Relaxed point defects in BaGe4O9 (P321)

Each is one defect in a periodic cell, named by the atoms that it adds and removes. Nearby atoms may have rearranged, and its site needn't be the most stable one. Unless it was free, the lattice is the bulk crystal's, which may come from another functional.

N in place of one O atom (Ba6Ge24NO53, charge -1), loosely relaxed in r2SCAN:
84
Lattice="0 0 -9.5098 5.8247 -10.0887 0 -5.8247 -10.0887 0" pbc="T T T"
Ba -1.934 -16.82 -9.474
Ge 5.812 -10.096 -9.49
Ba -1.921 -3.343 -9.496
Ba -1.976 -10.141 -9.414
Ge 0.013 -13.479 -9.011
O -0.045 -8.263 -8.953
O -1.345 -5.946 -8.984
O 1.328 -5.985 -8.942
O -0.197 -18.637 -8.377
O 4.51 -10.981 -8.447
O -4.461 -10.692 -8.363
O 2.685 -8.977 -8.075
O -3.312 -7.931 -8.073
O 0.58 -3.246 -8.054
O -0.032 -15.073 -8.022
O 1.424 -12.805 -7.939
O -1.226 -12.63 -7.922
Ge 1.012 -8.588 -7.586
Ge -2.117 -6.685 -7.593
Ge 1.123 -4.882 -7.583
O -2.97 -14.982 -7.158
O 0.17 -10.109 -7.168
Ge 1.021 -18.367 -7.127
Ge 3.754 -10.094 -7.128
O -2.992 -5.207 -7.128
Ge -4.7 -11.892 -7.048
Ge 1.095 -15.248 -6.686
Ge 1.007 -11.617 -6.703
Ge -2.159 -13.439 -6.623
O -1.273 -7.612 -6.355
O 1.399 -7.428 -6.319
O -0.103 -5.195 -6.348
O 0.608 -16.894 -6.175
O 2.674 -11.189 -6.197
N -3.275 -12.198 -6.021
O 4.546 -9.129 -5.872
O -0.255 -1.441 -5.946
O -4.435 -9.421 -5.839
O -1.186 -14.308 -5.41
O 1.406 -14.178 -5.326
O 0.004 -11.908 -5.297
Ge 0 -6.735 -5.275
Ba -1.939 -16.804 -4.77
Ge 5.791 -10.063 -4.766
Ba -1.904 -3.338 -4.803
Ba -1.988 -10.129 -4.725
Ge 0.03 -13.471 -4.278
O -0.042 -8.259 -4.195
O 1.338 -5.984 -4.201
O -1.319 -5.936 -4.215
O -0.206 -18.629 -3.622
O 4.56 -10.993 -3.641
O -4.458 -10.66 -3.607
O 2.679 -8.969 -3.316
O -3.318 -7.932 -3.321
O 0.587 -3.258 -3.319
O -0.09 -15.02 -3.205
O 1.409 -12.793 -3.176
O -1.272 -12.613 -3.209
Ge 1.001 -8.579 -2.824
Ge -2.116 -6.694 -2.845
Ge 1.088 -4.911 -2.839
Ge 1.022 -18.392 -2.37
O 0.177 -10.099 -2.381
Ge 3.74 -10.076 -2.374
O -2.992 -5.211 -2.388
O 2.815 -4.881 -2.396
Ge 1.031 -1.788 -2.379
Ge 1.107 -15.266 -1.938
Ge -2.106 -13.501 -1.943
Ge 1.016 -11.61 -1.932
O -1.267 -7.61 -1.604
O 1.396 -7.401 -1.573
O -0.112 -5.177 -1.58
O -3.288 -12.242 -1.454
O 0.612 -16.91 -1.426
O 2.684 -11.187 -1.432
O -4.416 -9.473 -1.103
O 4.594 -9.163 -1.127
O -0.18 -1.531 -1.125
O -1.3 -14.266 -0.589
O 1.364 -14.163 -0.601
O -0.039 -11.93 -0.567
Ge -0.005 -6.728 -0.508

N in place of one O atom (Ba6Ge24NO53, charge +1), loosely relaxed in r2SCAN:
84
Lattice="0 0 -9.5098 5.8247 -10.0887 0 -5.8247 -10.0887 0" pbc="T T T"
Ge -0.138 -13.445 -8.943
O -0.114 -8.219 -8.879
O -1.326 -5.877 -8.927
O 1.356 -6.057 -8.779
O -0.199 -18.701 -8.494
O 4.581 -11.029 -8.497
O -4.399 -10.658 -8.388
O 1.275 -12.394 -8.329
O 2.635 -8.983 -8.086
O -3.284 -7.946 -8.116
O 0.694 -3.277 -8.061
O -1.405 -12.45 -7.992
Ge -2.123 -6.688 -7.602
Ge 0.998 -8.477 -7.542
Ge 1.206 -4.89 -7.467
O -0.229 -14.523 -7.34
O 2.775 -15.289 -7.16
Ge 3.766 -10.105 -7.234
Ge -4.796 -8.403 -7.249
Ge -4.706 -11.883 -7.142
O -2.908 -14.92 -6.963
O 0.167 -9.957 -6.968
Ge 1.046 -11.489 -6.84
Ge 1.117 -15.379 -6.581
Ge -1.982 -13.406 -6.562
O 0.466 -16.998 -6.396
O 2.739 -11.286 -6.331
O -1.309 -7.52 -6.289
O -3.249 -12.165 -6.167
O 1.394 -7.361 -6.244
O -0.035 -5.113 -6.221
O 4.577 -9.209 -5.954
O -4.412 -9.473 -5.902
O -0.146 -1.536 -5.927
O 0.047 -12.117 -5.546
Ge -0.03 -6.681 -5.186
O 1.441 -14.639 -5.007
Ba -1.975 -10.054 -4.857
Ba 3.79 -6.798 -4.852
N -1.53 -13.973 -4.782
Ge 5.808 -10.112 -4.804
Ba -1.809 -3.338 -4.809
Ge 0.23 -13.512 -4.327
O -0.118 -8.251 -4.153
O -1.353 -5.871 -4.131
O 1.325 -6.096 -4.041
O -0.206 -18.661 -3.728
O -1.824 -12.922 -3.747
O 4.531 -11.018 -3.709
O -4.42 -10.656 -3.631
O 1.426 -12.521 -3.388
O 2.596 -8.988 -3.317
O -3.314 -7.902 -3.338
O 0.756 -3.3 -3.338
Ge 0.943 -8.505 -2.781
Ge -2.163 -6.652 -2.79
O -0.16 -14.527 -2.726
Ge 1.209 -4.923 -2.737
Ge 3.699 -10.114 -2.455
Ge -4.816 -8.366 -2.466
Ge -4.578 -11.933 -2.407
O -2.901 -15.094 -2.283
O 2.736 -15.298 -2.227
O 0.129 -10.024 -2.237
Ge -1.844 -13.652 -1.952
Ge 1.006 -11.543 -1.986
Ge 1.048 -15.333 -1.671
O 0.414 -16.974 -1.598
O -3.008 -12.256 -1.584
O -1.259 -7.534 -1.566
O 1.394 -7.423 -1.47
O -0.007 -5.117 -1.471
O 2.663 -11.218 -1.436
O 4.615 -9.262 -1.224
O 0.008 -1.613 -1.153
O -4.377 -9.457 -1.15
O -0.285 -12.318 -1.045
O -1.42 -14.396 -0.351
Ge 0.004 -6.679 -0.436
O 1.245 -14.516 -0.139
Ba -1.955 -10.113 -0.056
Ba 3.78 -6.878 -0.119
Ge 0.031 -0.06 -0.084
Ba -1.891 -3.348 -0.03

N in place of one O atom (Ba6Ge24NO53, charge +3), loosely relaxed in r2SCAN:
84
Lattice="0 0 -9.5098 5.8247 -10.0887 0 -5.8247 -10.0887 0" pbc="T T T"
Ge -0.072 -13.423 -9.213
O -0.171 -8.12 -8.672
O 1.54 -6.095 -8.592
O -0.138 -18.697 -8.49
O 4.588 -11.035 -8.453
O -4.386 -10.715 -8.45
O -0.941 -5.66 -8.469
O 1.296 -12.419 -8.421
O -1.352 -12.274 -8.417
O -3.227 -7.87 -8.109
O 0.687 -3.307 -8.054
O 2.61 -9.025 -8.025
O -0.279 -14.594 -7.69
Ge 0.651 -4.99 -7.559
Ge -2.12 -6.633 -7.47
Ge 1.006 -8.522 -7.42
O 2.715 -15.236 -7.222
Ge -4.74 -11.875 -7.18
Ge 3.738 -10.156 -7.183
Ge -4.762 -8.335 -7.24
Ge 1.027 -11.535 -6.942
O 0.147 -10.013 -6.885
Ge -1.75 -12.877 -6.848
Ge 1.019 -15.298 -6.712
O 0.461 -16.938 -6.397
O 2.854 -5.151 -6.446
O -3.186 -12.049 -6.277
O 2.675 -11.37 -6.322
N -1.945 -14.635 -6.117
O -1.416 -7.415 -6.082
O 1.335 -7.497 -6.048
O -0.267 -12.345 -5.885
O -4.411 -9.46 -5.935
O 4.559 -9.264 -5.914
O 0.108 -5.078 -5.914
O -0.12 -1.586 -5.916
O 1.227 -14.395 -5.211
Ge -0.026 -6.739 -5.024
Ba -2.04 -10 -4.759
Ge 0.015 -0.058 -4.814
Ba -1.875 -3.335 -4.736
Ba 3.884 -6.957 -4.612
Ge 0.123 -13.369 -4.244
O -0.264 -8.252 -3.937
O -1.19 -5.792 -3.922
O 1.34 -6.378 -3.76
O -0.106 -18.698 -3.724
O -1.495 -12.786 -3.724
O 1.347 -12.219 -3.659
O 4.561 -11.02 -3.715
O -4.412 -10.748 -3.685
O 2.633 -8.999 -3.293
O 0.648 -3.374 -3.305
O -3.186 -7.943 -3.205
O -0.11 -14.672 -2.954
Ge 1.036 -8.391 -2.743
Ge -2.088 -6.633 -2.682
Ge 1.219 -4.949 -2.688
O -2.838 -14.997 -2.546
O 2.75 -15.248 -2.364
Ge -4.658 -11.971 -2.425
Ge 3.747 -10.135 -2.44
Ge -4.761 -8.364 -2.44
Ge -1.876 -13.542 -2.077
Ge 1.043 -11.429 -2.092
O 0.224 -9.884 -2.07
Ge 1.073 -15.348 -1.819
O 0.46 -16.981 -1.596
O -3.077 -12.248 -1.634
O 2.716 -11.321 -1.526
O 1.475 -7.492 -1.286
O 0.188 -5.089 -1.253
O -0.208 -12.335 -1.248
O -4.387 -9.495 -1.159
O 4.601 -9.259 -1.185
O -1.343 -7.307 -1.237
O -0.059 -1.603 -1.172
O -1.387 -14.376 -0.552
O 1.309 -14.464 -0.334
Ge 0.156 -6.683 -0.312
Ba -1.959 -9.97 -0.185
Ba 3.891 -13.384 -0.087
Ba 3.901 -6.881 -0.064
Ge 0.03 -0.067 -0.074

N in place of one O atom (Ba6Ge24NO53, atomic moments summing to 0.7 μB), loosely relaxed in r2SCAN:
84
Lattice="0 0 -9.5098 5.8247 -10.0887 0 -5.8247 -10.0887 0" pbc="T T T"
Ge -0.014 -13.45 -9.008
O -0.028 -8.269 -8.969
O 1.34 -5.985 -8.97
O -1.32 -5.939 -8.963
O -0.187 -18.643 -8.394
O 4.584 -11.009 -8.394
O -4.428 -10.694 -8.413
O 2.683 -8.989 -8.085
O -3.312 -7.923 -8.083
O 0.579 -3.279 -8.102
O -0.12 -15.002 -7.948
O 1.377 -12.779 -7.931
O -1.302 -12.588 -7.924
Ge 1.009 -8.584 -7.59
Ge -2.124 -6.676 -7.588
Ge 1.085 -4.924 -7.599
Ge 1.017 -1.798 -7.166
Ge 1.024 -18.367 -7.137
O 2.81 -15.284 -7.148
O 0.171 -10.089 -7.127
Ge 3.737 -10.097 -7.139
O 2.806 -4.919 -7.118
Ge 1.084 -15.246 -6.684
Ge -2.106 -13.538 -6.666
Ge 1.002 -11.603 -6.675
O 1.392 -7.394 -6.35
O -1.283 -7.598 -6.345
O -0.128 -5.177 -6.347
O 0.592 -16.897 -6.193
N -3.233 -12.144 -6.2
O 2.683 -11.206 -6.194
O -4.424 -9.448 -5.873
O 4.576 -9.183 -5.881
O -0.18 -1.538 -5.885
O -1.261 -14.309 -5.337
O 1.361 -14.177 -5.319
O -0.041 -11.92 -5.303
Ge 0 -6.721 -5.274
Ba 3.884 -6.761 -4.758
Ba -1.934 -3.351 -4.765
Ge 0.001 -0.001 -4.766
Ba -1.943 -10.046 -4.716
Ge 0.003 -13.462 -4.249
O -0.015 -8.252 -4.207
O 1.345 -5.97 -4.217
O -1.317 -5.93 -4.207
O -4.411 -10.712 -3.651
O -0.182 -18.653 -3.634
O 4.59 -11.012 -3.64
O 2.69 -8.993 -3.327
O -3.313 -7.904 -3.327
O 0.618 -3.268 -3.335
O -0.108 -15.009 -3.181
O 1.388 -12.783 -3.167
O -1.305 -12.602 -3.2
Ge 1.019 -8.581 -2.832
Ge -2.113 -6.669 -2.83
Ge 1.091 -4.925 -2.833
Ge 1.029 -18.365 -2.382
O 0.179 -10.088 -2.378
Ge 3.749 -10.099 -2.383
O -2.997 -5.191 -2.369
O 2.812 -4.895 -2.369
Ge 1.031 -1.794 -2.386
Ge 1.098 -15.253 -1.925
Ge -2.126 -13.499 -1.929
Ge 1.013 -11.599 -1.921
O -1.28 -7.609 -1.594
O 1.398 -7.387 -1.595
O -0.133 -5.185 -1.594
O 0.608 -16.903 -1.423
O -3.308 -12.246 -1.436
O 2.688 -11.199 -1.431
O -4.423 -9.472 -1.137
O 4.573 -9.171 -1.125
O -0.189 -1.525 -1.136
O -1.323 -14.246 -0.562
O 1.337 -14.17 -0.567
O -0.053 -11.912 -0.561
Ge -0.005 -6.731 -0.517
Ba 3.881 -13.444 -0.007
Ba -1.968 -10.081 -0.002
Ge 5.812 -10.082 -0.012
Ba 3.886 -6.736 -0.003

N in place of one O atom (Ba6Ge24NO53, charge +2, atomic moments summing to 0.7 μB), loosely relaxed in r2SCAN:
84
Lattice="0 0 -9.5098 5.8247 -10.0887 0 -5.8247 -10.0887 0" pbc="T T T"
Ge 0.088 -13.464 -9.107
O -0.107 -8.27 -8.84
O 1.377 -6.123 -8.765
O -1.282 -5.86 -8.824
O -0.208 -18.66 -8.538
O 4.562 -11.059 -8.494
O -4.437 -10.64 -8.506
O 1.208 -12.39 -8.214
O -3.318 -7.864 -8.13
O 0.731 -3.367 -8.148
O 2.624 -8.994 -8.028
O -1.888 -11.5 -7.645
O -0.286 -14.458 -7.457
Ge 0.979 -8.513 -7.487
Ge -2.174 -6.633 -7.53
Ge 1.175 -4.967 -7.465
Ge -4.63 -11.935 -7.344
Ge -4.821 -8.357 -7.276
Ge 3.695 -10.189 -7.237
O 2.689 -15.256 -7.065
N -2.692 -12.281 -7.012
O 2.879 -5.036 -6.928
Ge 0.966 -11.553 -6.687
O 0.233 -9.954 -6.726
Ge -1.767 -13.873 -6.469
O 0.361 -16.947 -6.448
Ge 1.032 -15.325 -6.446
O 2.693 -11.368 -6.276
O -1.338 -7.471 -6.234
O 1.36 -7.359 -6.22
O -0.024 -5.083 -6.179
O -4.348 -9.447 -5.968
O 4.651 -9.367 -6.016
O 0.167 -1.686 -5.918
O -0.267 -12.392 -5.719
Ge -0.012 -6.648 -5.148
O -1.331 -14.576 -4.929
O 1.294 -14.517 -4.922
Ge -5.726 -10.184 -4.875
Ba 3.75 -7.034 -4.887
Ba -1.915 -10.019 -4.846
Ba -1.845 -3.34 -4.818
Ge -0.05 -13.463 -4.132
O -0.13 -8.19 -4.083
O -1.299 -5.818 -4.09
O 1.376 -6.08 -3.989
O -0.14 -18.715 -3.816
O 4.611 -11.041 -3.778
O -4.338 -10.708 -3.686
O 1.332 -12.383 -3.56
O 2.613 -9.049 -3.357
O -1.41 -12.491 -3.303
O -3.246 -7.904 -3.341
O 0.744 -3.301 -3.305
Ge 1.009 -8.483 -2.776
Ge -2.104 -6.644 -2.784
Ge 1.242 -4.904 -2.682
O -0.164 -14.492 -2.557
Ge 3.754 -10.165 -2.507
Ge -4.79 -8.361 -2.545
Ge -4.65 -11.899 -2.401
O 2.791 -15.273 -2.259
O -2.874 -14.934 -2.17
O 0.166 -9.956 -2.202
Ge 1.036 -11.488 -2.081
Ge -1.923 -13.421 -1.832
O 0.426 -16.991 -1.675
Ge 1.112 -15.382 -1.745
O 2.724 -11.307 -1.545
O -1.293 -7.496 -1.484
O 1.416 -7.408 -1.451
O -3.197 -12.19 -1.408
O 0.012 -5.13 -1.424
O -4.449 -9.463 -1.225
O 4.539 -9.224 -1.244
O -0.13 -1.544 -1.224
O -0.101 -12.199 -0.93
Ge 0.012 -6.7 -0.389
Ba -2.019 -9.91 -0.291
O 1.302 -14.649 -0.146
O -1.53 -14.025 -0.133
Ge 5.782 -10.1 -0.123
Ba 3.796 -6.814 -0.134
Ba -1.806 -3.371 -0.105

One Ge vacancy (Ba9Ge35O81), relaxed in r2SCAN:
125
Lattice="-5.8247 10.0887 0 11.6495 0 0 -17.4742 10.0887 -14.2647" pbc="T T T"
Ba -7.768 13.517 -14.092
Ge -17.504 16.858 -13.788
O -12.995 14.235 -13.663
O -11.709 11.921 -13.631
O -10.303 14.141 -13.578
O -16.104 9.443 -13.225
O -5.991 11.597 -13.159
O -12.931 19.246 -13.164
O -8.981 11.197 -12.777
O -14.958 12.273 -12.825
O -18.723 18.016 -12.767
O -17.616 15.344 -12.719
O -10.799 16.781 -12.716
O -16.113 17.498 -12.715
Ge -10.649 11.579 -12.297
Ge -13.776 13.501 -12.302
Ge -10.295 15.146 -12.115
Ge -10.474 18.33 -11.972
Ge -7.945 10.038 -11.908
Ge -16.441 11.878 -11.919
O -19.625 17.288 -11.904
O -11.462 10.084 -11.822
O -14.693 14.965 -11.842
Ge -10.681 8.552 -11.464
O -8.723 14.847 -11.529
Ge -16.429 14.992 -11.511
O -2.961 8.198 -11.249
O -8.985 8.91 -10.99
O -13.02 12.608 -11.011
O -5.294 13.358 -11.05
O -11.707 14.936 -11.042
O -10.34 12.605 -10.939
O -7.065 10.888 -10.655
O -5.786 8.481 -10.645
O -4.399 10.739 -10.649
O -11.68 8.191 -10.075
O -16.304 16.012 -10.102
Ge -11.695 13.428 -9.959
Ge -5.781 10.044 -9.552
Ba -7.864 13.379 -9.647
Ba -13.483 16.789 -9.635
Ba -13.581 10.096 -9.543
Ge 0.151 6.819 -8.898
O -12.979 14.259 -8.885
O -11.772 11.931 -8.83
O -10.348 14.11 -8.848
O -7.067 9.162 -8.433
O -4.394 9.416 -8.416
O -5.97 11.569 -8.424
O -1.404 7.404 -8.145
O -8.974 11.208 -8.061
O -5.214 6.779 -8.044
O -3.301 12.244 -8.047
O -10.196 7.509 -7.892
O -5.889 15.329 -7.944
Ge -10.633 11.625 -7.552
Ge -13.779 13.482 -7.549
Ge -10.571 15.225 -7.539
Ge -4.757 8.261 -7.152
Ge -7.866 10.107 -7.186
Ge -4.804 11.878 -7.155
O -3.031 5.172 -7.1
O -11.417 10.1 -7.09
O -3.038 14.938 -7.107
Ge 1.083 4.887 -6.659
Ge -2.113 6.628 -6.726
Ge 1.096 8.65 -6.601
O -5.91 4.911 -6.262
O -3.232 7.93 -6.272
O -1.33 12.626 -6.257
O -10.286 12.742 -6.262
O -8.89 9.019 -6.175
O -5.289 13.347 -6.249
O -5.941 8.553 -5.896
O -4.411 10.733 -5.888
O -7.041 10.995 -5.921
O -1.289 5.924 -5.368
O -0.047 8.232 -5.371
O 1.335 5.975 -5.326
Ge -11.669 13.455 -5.199
Ba -7.733 6.738 -4.765
Ge -5.814 10.096 -4.777
Ba -1.965 10.103 -4.748
Ba -7.787 13.426 -4.743
Ge -0.006 6.719 -4.262
O -4.499 4.089 -4.122
O 4.515 4.174 -4.12
O -0.055 11.935 -4.13
O -7.081 9.221 -3.665
O -4.431 9.441 -3.667
O -5.967 11.635 -3.662
O -5.25 6.806 -3.289
O -8.981 11.223 -3.299
O -3.286 12.255 -3.263
O -0.089 5.19 -3.189
O 1.367 7.449 -3.223
O -1.306 7.567 -3.215
Ge 3.712 3.412 -2.776
Ge -4.735 5.177 -2.783
Ge 1.009 11.626 -2.783
Ge 1.018 1.827 -2.381
O -3.015 5.249 -2.378
Ge -4.806 8.293 -2.398
O 0.207 10.099 -2.381
Ge 3.732 10.105 -2.397
O 2.808 4.872 -2.336
Ge 1.086 4.918 -1.927
Ge -2.139 6.717 -1.936
Ge 1.03 8.593 -1.948
O 4.553 2.542 -1.525
O 7.203 2.665 -1.508
O 0.58 3.285 -1.452
O 5.773 4.929 -1.488
O -3.303 7.979 -1.495
O 2.703 8.96 -1.49
O -4.464 10.724 -1.152
O -1.278 0.902 -1.128
O 5.646 8.549 -1.147
O 1.301 6.005 -0.59
O -0.017 8.289 -0.595
O -1.378 6.022 -0.536
Ge 5.848 3.385 -0.414
Ba 3.836 0.069 -0.074
Ba 3.927 6.697 -0.021
Ge 5.785 10.082 -0.025
